ZrAgAl (P63/mmc)

The starting structure is a guess, made by putting other elements into a known structure and scaling its cell.

Our DFT code relaxed the cell in r2SCAN, with our DFT code's soft PAW datasets, plane waves to 500 eV, Gaussian smearing of 0.1 eV. That geometry also served for the hybrid HSE06 (our DFT code). A copy was also relaxed with PBEsol (our DFT code) and the machine-learned potential PET-MAD-S 1.6.

Computing times, on virtual CPUs of a shared AMD EPYC server
Method | k-points | One run
r2SCAN (our DFT code) | 10×10×6 | 44 s on 1 CPU
r2SCAN (VASP) | 10×10×6 | not given
PBEsol (our DFT code) | 10×10×6 | 32 s on 1 CPU
MS0 (VASP) | 10×10×6 | not given
r2SCAN+rVV10 (VASP) | 10×10×6 | not given
HSE06 (our DFT code) | 10×10×6 | 36 s on 8 CPUs
PET-MAD-S 1.6 | n/a | under 1 s on 1 CPU
One run is the wall time to compute the 6-atom cell from scratch, at fixed geometry with those k-points, plus any analysis of its bands, orbitals and charges, which differs between methods.

HSE06 tends to make a metal's bands too wide and its moments too large, so a GGA is often nearer to measurement. The density of states is a broadened average over interpolated bands, and can be 20% or more from the value at the Fermi level itself.

The crystal is hexagonal (P63/mmc). Its primitive cell in extended XYZ format, in Å:
6
Lattice="4.5359 0 0 -2.2679 3.9282 0 0 0 6.2721" pbc="T T T"
Al 0 2.619 4.704
Al 2.268 1.309 1.568
Zr 0 0 0
Zr 0 0 3.136
Ag 0 2.619 1.568
Ag 2.268 1.309 4.704

At 0 K, PBEsol finds no imaginary vibration at the zone centre, though PET-MAD-S 1.6 finds a vibration that is very soft or unstable.

Property | r2SCAN | HSE06 | PBEsol | PET-MAD-S 1.6
Formation energy (eV/atom) | −0.289 | n/a | −0.313 | −0.305
Volume per atom (Å³) | 18.63 | n/a | 18.09 | 18.57
Bulk modulus (GPa) | n/a | n/a | 117 | 104
Density of states at E_F (states/eV per atom) | 0.85 | 0.71 | 0.82 | n/a
Shear modulus (GPa) | n/a | n/a | 58 | 47
Debye temperature from elasticity (K) | n/a | n/a | 368 | 332

It has no band gap in r2SCAN, and the states at the Fermi level are mainly Zr d. It has none in HSE06 either. The force field EAM disagrees on the shear modulus, giving 28 GPa.